Relaxed structures: P63mc AlN(11-20) on Pnma BeAl2O4(101)

2 cells of AlN(11-20) on 1 of BeAl2O4(101), with [1-100] along [010]; the film is strained by +4.2% and +1.6% in the plane and −1.2% along its normal. The learned potential PET-MAD placed the film on the substrate, for up to three pairs of terminations. DFT then relaxed up to 6 Å on each side of the interface, with the rest of the substrate held and the rest of the film rigid, and the same atoms of each slab alone.

The interface (88 Al, 20 Be, 48 N and 80 O atoms), relaxed in r2SCAN+rVV10:
236
Lattice="5.4603 0 0 0 10.3644 0 0 0 51.2" pbc="T T F"
Be 4.094 2.977 6.575
O 2.878 3.815 6.904
O 5.31 3.815 6.905
Be 1.362 6.545 7.308
O 1.364 8.084 7.264
O 4.094 8.642 7.325
O 4.095 1.707 7.575
Al 4.094 5.035 7.656
Al 4.095 10.342 7.85
O 1.365 1.666 8.112
O 0.03 6.17 8.08
O 2.697 6.17 8.077
Al 0.069 2.843 8.491
Al 2.662 2.843 8.49
Al 2.735 8.07 8.459
Al 5.454 8.07 8.458
O 2.802 9.923 9.035
O 5.388 9.922 9.037
O 4.094 3.918 9.118
O 1.365 3.943 9.338
Al 1.365 0.601 9.653
Al 1.365 5.741 9.728
O 1.364 7.635 9.755
O 4.095 7.92 9.838
Be 4.095 9.532 10.032
O 0.074 1.96 10.255
O 2.655 1.96 10.254
Be 4.096 4.647 10.494
Be 1.365 2.897 10.658
O 2.825 5.623 10.881
O 5.365 5.624 10.882
Be 1.365 8.312 11.187
O 1.365 9.991 11.273
O 4.095 10.26 11.381
Al 4.095 1.847 11.451
Al 4.095 7.041 11.487
O 4.095 3.668 11.808
O 1.365 3.556 12.082
O 0.083 8.037 12.2
O 2.647 8.037 12.2
Al 0 4.723 12.572
Al 2.73 4.723 12.572
Al 0 9.906 12.572
Al 2.73 9.906 12.572
O 2.813 1.41 12.944
O 5.377 1.41 12.944
O 4.095 5.891 13.062
O 1.365 5.779 13.336
Al 1.365 2.401 13.64
Al 1.365 7.603 13.681
O 1.365 9.54 13.784
Be 4.095 1.145 13.934
O 4.095 9.822 13.872
O 0.083 3.82 14.249
O 2.647 3.82 14.249
Be 4.095 6.576 14.462
Be 1.365 4.752 14.676
O 2.813 7.507 14.889
O 5.377 7.507 14.889
Be 1.365 10.182 15.204
O 1.365 1.505 15.266
O 4.095 1.788 15.354
Al 4.095 3.724 15.457
Al 4.095 8.926 15.498
O 4.095 5.548 15.802
O 1.365 5.436 16.076
O 0.083 9.918 16.194
O 2.647 9.918 16.194
Al 0 1.421 16.566
Al 2.73 1.421 16.566
Al 0 6.604 16.566
Al 2.73 6.604 16.566
O 2.813 3.29 16.938
O 5.377 3.29 16.938
O 4.095 7.771 17.056
O 1.365 7.659 17.33
Al 1.365 4.282 17.634
Al 1.365 9.483 17.675
O 1.365 1.055 17.778
O 4.095 1.338 17.866
Be 4.095 3.026 17.928
O 0.083 5.7 18.243
O 2.647 5.7 18.243
Be 4.095 8.456 18.456
Be 1.365 6.632 18.671
O 2.813 9.388 18.883
O 5.377 9.388 18.883
Be 1.365 1.698 19.198
O 1.365 3.385 19.26
O 4.095 3.668 19.348
Al 4.095 0.442 19.492
Al 4.095 5.605 19.451
O 4.095 7.429 19.796
O 1.365 7.317 20.07
O 0.083 1.433 20.188
O 2.647 1.433 20.188
Al 0 3.302 20.56
Al 2.73 3.302 20.56
Al 0 8.484 20.56
Al 2.73 8.484 20.56
O 2.813 5.17 20.932
O 5.377 5.17 20.932
O 4.095 9.651 21.05
O 1.365 9.539 21.324
Al 1.366 6.164 21.647
Al 1.364 1 21.661
O 1.368 2.953 21.755
O 4.095 3.218 21.856
Be 4.099 4.895 21.963
O 0.082 7.57 22.256
O 2.635 7.581 22.267
Be 4.125 10.308 22.462
Be 1.344 8.545 22.625
O 2.81 0.881 22.844
O 5.396 0.894 22.867
Be 1.376 3.698 23.101
O 1.377 5.301 23.299
O 4.114 5.547 23.438
Al 4.102 2.255 23.471
Al 4.088 7.459 23.466
O 4.112 9.272 23.775
O 1.315 9.277 24.001
O 0.064 3.292 24.083
O 2.677 3.293 24.1
Al 2.774 0.027 24.53
Al 5.417 0.047 24.646
Al 2.759 5.141 24.727
Al 0.032 5.174 24.688
O 4.085 1.162 24.998
O 2.804 6.981 25.067
O 5.433 7.053 25.09
Al 1.348 2.846 25.254
O 1.402 1.103 25.442
Al 1.407 8.12 25.388
O 1.366 4.545 25.757
O 4.178 5.102 26.023
O 2.674 9.305 26.015
Be 4.167 6.843 26.184
O 0.132 9.503 26.34
Be 1.557 10.234 26.72
Al 4.053 9.492 27.6
N 4.059 7.574 27.737
Al 4.007 4.428 27.807
N 4.125 2.601 27.885
N 2.365 0.072 28.101
N 2.362 5.139 28.132
Al 2.561 1.847 28.264
Al 2.449 6.872 28.252
Al 5.039 1.843 29.323
N 5.023 5.095 29.346
Al 5.02 7.008 29.32
N 4.988 10.236 29.271
Al 1.332 4.449 29.432
N 1.326 7.731 29.412
Al 1.329 9.668 29.433
N 1.342 2.52 29.459
N 4.067 2.467 30.91
Al 4.06 4.44 30.884
N 4.054 7.663 30.868
Al 4.064 9.63 30.856
Al 2.261 1.841 31.007
N 2.255 5.084 30.998
Al 2.252 7.016 30.988
N 2.256 10.266 30.979
N 4.976 5.074 32.449
Al 4.965 7.021 32.441
N 4.977 10.248 32.437
Al 4.972 1.835 32.455
N 1.309 2.489 32.489
Al 1.317 4.434 32.483
N 1.308 7.673 32.474
Al 1.321 9.615 32.476
Al 2.243 1.839 33.997
N 4.047 2.483 33.997
Al 4.054 4.431 33.996
N 2.249 5.073 33.996
Al 2.243 7.022 33.997
N 4.047 7.665 33.997
Al 4.054 9.613 33.996
N 2.249 10.255 33.996
Al 4.973 1.839 35.529
N 1.317 2.483 35.529
Al 1.324 4.431 35.528
N 4.98 5.073 35.528
Al 4.973 7.022 35.529
N 1.317 7.665 35.529
Al 1.324 9.613 35.528
N 4.98 10.255 35.528
Al 2.243 1.839 37.061
N 4.047 2.483 37.061
Al 4.054 4.431 37.06
N 2.249 5.073 37.061
Al 2.243 7.022 37.061
N 4.047 7.665 37.061
Al 4.054 9.613 37.06
N 2.249 10.255 37.061
Al 4.973 1.839 38.594
N 1.317 2.483 38.593
Al 1.324 4.431 38.593
N 4.98 5.073 38.593
Al 4.973 7.022 38.594
N 1.317 7.665 38.593
Al 1.324 9.613 38.593
N 4.98 10.255 38.593
Al 2.244 1.839 40.121
N 4.045 2.485 40.123
Al 4.052 4.43 40.121
N 2.251 5.075 40.124
Al 2.244 7.021 40.121
N 4.045 7.667 40.123
Al 4.052 9.612 40.121
N 2.251 10.258 40.124
Al 4.976 1.841 41.634
Al 1.319 4.432 41.634
Al 4.976 7.024 41.634
Al 1.319 9.614 41.634
N 1.325 2.481 41.652
N 4.971 5.073 41.652
N 1.325 7.663 41.652
N 4.971 10.255 41.652
Al 2.255 1.853 43.237
N 4.042 2.497 43.204
Al 4.04 4.444 43.236
N 2.253 5.088 43.204
Al 2.255 7.035 43.237
N 4.042 7.679 43.204
Al 4.04 9.627 43.236
N 2.253 10.27 43.204
Al 5.153 1.735 44.497
Al 1.141 4.325 44.497
Al 5.153 6.917 44.497
Al 1.141 9.508 44.497
N 1.285 2.551 44.655
N 5.009 5.142 44.654
N 1.285 7.733 44.655
N 5.009 10.324 44.654

The strained slab of P63mc AlN(11-20) alone (48 Al and 48 N atoms), relaxed in r2SCAN+rVV10:
96
Lattice="5.4603 0 0 0 10.3644 0 0 0 30.24" pbc="T T F"
N 4.024 2.539 6.747
N 2.287 5.13 6.747
N 4.024 7.721 6.747
N 2.288 10.312 6.747
Al 2.428 1.727 6.907
Al 3.883 4.318 6.907
Al 2.428 6.909 6.907
Al 3.883 9.5 6.907
Al 4.992 1.844 8.172
N 1.321 2.487 8.209
Al 1.319 4.436 8.172
N 4.991 5.078 8.208
Al 4.992 7.027 8.172
N 1.321 7.669 8.209
Al 1.319 9.618 8.172
N 4.991 10.26 8.208
Al 2.253 1.831 9.773
N 4.061 2.47 9.759
Al 4.059 4.423 9.772
N 2.25 5.062 9.758
Al 2.253 7.014 9.772
N 4.061 7.653 9.759
Al 4.059 9.605 9.772
N 2.25 10.244 9.758
Al 4.98 1.831 11.286
N 1.322 2.475 11.291
Al 1.331 4.422 11.286
N 4.99 5.066 11.291
Al 4.98 7.013 11.286
N 1.322 7.657 11.291
Al 1.331 9.604 11.286
N 4.99 10.249 11.291
Al 2.251 1.83 12.822
N 4.055 2.473 12.822
Al 4.062 4.421 12.821
N 2.257 5.064 12.821
Al 2.251 7.012 12.822
N 4.055 7.655 12.822
Al 4.062 9.604 12.821
N 2.257 10.246 12.821
Al 4.981 1.83 14.354
N 1.325 2.473 14.354
Al 1.332 4.421 14.353
N 4.987 5.064 14.354
Al 4.981 7.012 14.354
N 1.325 7.655 14.354
Al 1.332 9.604 14.353
N 4.987 10.246 14.354
Al 2.251 1.83 15.886
N 4.055 2.473 15.886
Al 4.062 4.421 15.886
N 2.257 5.064 15.886
Al 2.251 7.012 15.886
N 4.055 7.655 15.886
Al 4.062 9.604 15.886
N 2.257 10.246 15.886
Al 4.981 1.83 17.419
N 1.325 2.473 17.419
Al 1.332 4.421 17.418
N 4.987 5.064 17.418
Al 4.981 7.012 17.419
N 1.325 7.655 17.419
Al 1.332 9.604 17.418
N 4.987 10.246 17.418
Al 2.252 1.829 18.947
N 4.053 2.475 18.949
Al 4.06 4.42 18.947
N 2.259 5.066 18.949
Al 2.252 7.011 18.947
N 4.053 7.657 18.949
Al 4.06 9.603 18.947
N 2.259 10.248 18.949
Al 4.984 1.831 20.46
N 1.333 2.471 20.477
Al 1.327 4.422 20.46
N 4.979 5.063 20.477
Al 4.984 7.014 20.46
N 1.333 7.653 20.477
Al 1.327 9.605 20.46
N 4.979 10.245 20.477
N 4.049 2.487 22.029
N 2.261 5.078 22.03
N 4.049 7.669 22.029
N 2.261 10.26 22.03
Al 2.263 1.843 22.062
Al 4.048 4.435 22.061
Al 2.263 7.026 22.062
Al 4.048 9.617 22.061
Al 5.161 1.725 23.322
Al 1.148 4.316 23.322
Al 5.161 6.907 23.322
Al 1.148 9.498 23.322
N 1.292 2.541 23.48
N 5.017 5.132 23.48
N 1.292 7.723 23.48
N 5.017 10.315 23.48
